Relaxed surfaces of In4PAs3 (I-42m)

Miller indices refer to the conventional cell with roughly a = 6.0 Å, c = 12.1 Å. A slab's termination, or an adsorbate's site, needn't be the most stable one. Unless it was free, the lattice is the bulk crystal's, which may come from another functional.

A (102) slab with O added as an adsorbate (12 As, 16 In, 1 O and 4 P atoms), relaxed in r2SCAN+rVV10 with the first 16 atoms held:
33
Lattice="6.0313 0 0 0 17.0577 0 0 0 20.8168" pbc="T T F"
As 3.036 14.945 5.649
As 3.031 2.105 5.666
As 3.058 6.418 5.65
P 3.022 10.652 5.758
In 1.79 4.275 6.436
In 1.791 8.558 6.446
In 1.829 12.766 6.443
In 1.733 17.049 6.491
In 4.396 2.087 7.935
In 4.357 10.664 7.934
In 4.398 14.971 7.918
In 4.331 6.394 7.967
As 5.891 12.802 8.143
P 5.882 -0.001 8.178
As 5.885 4.262 8.173
As 5.886 8.523 8.185
As 2.871 2.131 10.144
P 2.871 6.407 10.14
As 2.882 14.936 10.137
As 2.9 10.653 10.185
In 1.35 12.789 10.341
In 1.303 0 10.352
In 1.39 4.313 10.376
In 1.377 8.494 10.401
In 4.755 6.392 11.825
In 4.81 2.143 11.879
In 4.784 10.582 11.986
In 4.729 15.016 11.972
P 5.952 12.814 12.508
As 0.031 4.295 12.645
As 0.074 0.034 12.707
As 0.059 8.456 12.709
O 0.848 12.839 13.698

A (102) slab with S added as an adsorbate (12 As, 16 In, 4 P and 1 S atoms), relaxed in r2SCAN+rVV10 with the first 16 atoms held:
33
Lattice="6.0313 0 0 0 17.0577 0 0 0 20.8168" pbc="T T F"
As 3.036 14.945 5.649
As 3.031 2.105 5.666
As 3.058 6.418 5.65
P 3.022 10.652 5.758
In 1.79 4.275 6.436
In 1.791 8.558 6.446
In 1.829 12.766 6.443
In 1.733 17.049 6.491
In 4.396 2.087 7.935
In 4.357 10.664 7.934
In 4.398 14.971 7.918
In 4.331 6.394 7.967
As 5.891 12.802 8.143
P 5.882 -0.001 8.178
As 5.885 4.262 8.173
As 5.886 8.523 8.185
As 2.884 2.109 10.144
P 2.886 6.355 10.125
As 2.806 14.925 10.066
As 2.896 10.667 10.212
In 1.289 0.006 10.318
In 1.393 4.28 10.369
In 1.429 8.458 10.393
In 1.253 12.786 10.456
In 4.77 6.282 11.793
In 4.939 10.434 11.828
In 4.829 2.112 11.861
In 4.442 15.234 12.031
As 0.088 0.002 12.682
As 0.059 4.22 12.657
As 0.09 8.294 12.67
P 0.223 12.371 12.79
S 4.388 13.229 13.411

A (102) slab with S added as an adsorbate (12 As, 16 In, 4 P and 1 S atoms), relaxed in r2SCAN+rVV10 with the first 16 atoms held:
33
Lattice="6.0313 0 0 0 17.0577 0 0 0 20.8168" pbc="T T F"
As 3.036 14.945 5.649
As 3.031 2.105 5.666
As 3.058 6.418 5.65
P 3.022 10.652 5.758
In 1.79 4.275 6.436
In 1.791 8.558 6.446
In 1.829 12.766 6.443
In 1.733 17.049 6.491
In 4.396 2.087 7.935
In 4.357 10.664 7.934
In 4.398 14.971 7.918
In 4.331 6.394 7.967
As 5.891 12.802 8.143
P 5.882 -0.001 8.178
As 5.885 4.262 8.173
As 5.886 8.523 8.185
As 2.886 2.163 10.146
P 2.809 6.389 10.069
As 2.886 14.973 10.12
As 2.898 10.628 10.215
In 1.326 0.036 10.336
In 1.349 4.305 10.351
In 1.393 12.812 10.372
In 1.306 8.469 10.47
In 4.928 10.909 11.842
In 4.828 15.024 11.837
In 4.826 2.158 11.872
In 4.404 6.115 11.981
P 0.071 13.002 12.547
As 0.082 0.063 12.673
As 0.061 4.303 12.668
As 0.227 8.907 12.901
S 4.185 8.072 13.388

A (102) slab with S added as an adsorbate (12 As, 16 In, 4 P and 1 S atoms), relaxed in r2SCAN+rVV10 with the first 16 atoms held:
33
Lattice="6.0313 0 0 0 17.0577 0 0 0 20.8168" pbc="T T F"
As 3.036 14.945 5.649
As 3.031 2.105 5.666
As 3.058 6.418 5.65
P 3.022 10.652 5.758
In 1.79 4.275 6.436
In 1.791 8.558 6.446
In 1.829 12.766 6.443
In 1.733 17.049 6.491
In 4.396 2.087 7.935
In 4.357 10.664 7.934
In 4.398 14.971 7.918
In 4.331 6.394 7.967
As 5.891 12.802 8.143
P 5.882 -0.001 8.178
As 5.885 4.262 8.173
As 5.886 8.523 8.185
As 2.861 2.119 10.148
P 2.865 6.411 10.142
As 2.904 14.945 10.146
As 2.931 10.641 10.203
In 1.419 12.786 10.275
In 1.389 4.309 10.378
In 1.37 8.503 10.414
In 1.287 17.041 10.37
In 4.753 6.402 11.824
In 4.804 2.121 11.88
In 4.795 10.617 12.035
In 4.703 14.976 12.031
P 0.038 12.824 12.408
As 0.015 4.289 12.638
As 0.062 0.012 12.73
As 0.057 8.465 12.728
S 1.6 12.906 13.678

A (102) slab with S added as an adsorbate (12 As, 16 In, 4 P and 1 S atoms), relaxed in r2SCAN+rVV10 with the first 16 atoms held:
33
Lattice="6.0313 0 0 0 17.0577 0 0 0 20.8168" pbc="T T F"
As 3.036 14.945 5.649
As 3.031 2.105 5.666
As 3.058 6.418 5.65
P 3.022 10.652 5.758
In 1.79 4.275 6.436
In 1.791 8.558 6.446
In 1.829 12.766 6.443
In 1.733 17.049 6.491
In 4.396 2.087 7.935
In 4.357 10.664 7.934
In 4.398 14.971 7.918
In 4.331 6.394 7.967
As 5.891 12.802 8.143
P 5.882 -0.001 8.178
As 5.885 4.262 8.173
As 5.886 8.523 8.185
As 2.784 2.231 10.149
P 2.848 6.336 10.064
As 2.887 14.955 10.137
In 1.529 8.473 10.202
In 1.32 0.05 10.348
As 3.063 10.627 10.288
In 1.431 12.762 10.364
In 1.176 4.394 10.488
In 4.696 2.165 11.915
In 4.848 14.926 11.851
In 5.092 10.706 12.042
In 4.062 6.434 12.288
As 0.185 8.253 12.432
P 0.156 12.891 12.588
As 0.02 0.038 12.65
As 5.78 4.389 12.778
S 2.119 7.876 13.565

A (102) slab (12 As, 16 In and 4 P atoms), relaxed in r2SCAN+rVV10 with the first 16 atoms held:
32
Lattice="6.0313 0 0 0 17.0577 0 0 0 20.8168" pbc="T T F"
As 3.036 14.945 5.649
As 3.031 2.105 5.666
As 3.058 6.418 5.65
P 3.022 10.652 5.758
In 1.79 4.275 6.436
In 1.791 8.558 6.446
In 1.829 12.766 6.443
In 1.733 17.049 6.491
In 4.396 2.087 7.935
In 4.357 10.664 7.934
In 4.398 14.971 7.918
In 4.331 6.394 7.967
As 5.891 12.802 8.143
P 5.882 -0.001 8.178
As 5.885 4.262 8.173
As 5.886 8.523 8.185
As 2.866 2.135 10.141
P 2.866 6.396 10.138
As 2.877 14.929 10.134
As 2.877 10.649 10.171
In 1.318 17.056 10.346
In 1.378 4.308 10.38
In 1.384 8.483 10.396
In 1.349 12.79 10.38
In 4.749 6.404 11.823
In 4.803 2.118 11.874
In 4.843 10.689 11.871
In 4.818 14.891 11.867
As 0.009 4.287 12.649
P 0.016 12.797 12.558
As 0.018 8.511 12.665
As 0.045 17.036 12.664
